Relaxed surfaces of TiBAu (P-3m1)

Miller indices refer to the conventional cell with roughly a = 3.0 Å, c = 9.8 Å. A slab's termination, or an adsorbate's site, needn't be the most stable one. Unless it was free, the lattice is the bulk crystal's, which may come from another functional.

A (0001) slab (4 Au, 4 B and 4 Ti atoms), relaxed in r2SCAN:
12
Lattice="3.0356 0 0 -1.5178 2.6289 0 0 0 31.9084" pbc="T T F"
Au 1.518 0.876 7.405
Ti 0 0 9.513
B 0 1.753 11.043
B 1.518 0.876 11.079
Ti 0 0 12.604
Au 0 1.753 14.756
Au 1.518 0.876 17.152
Ti 0 0 19.304
B 0 1.753 20.829
B 1.518 0.876 20.865
Ti 0 0 22.395
Au 0 1.753 24.504
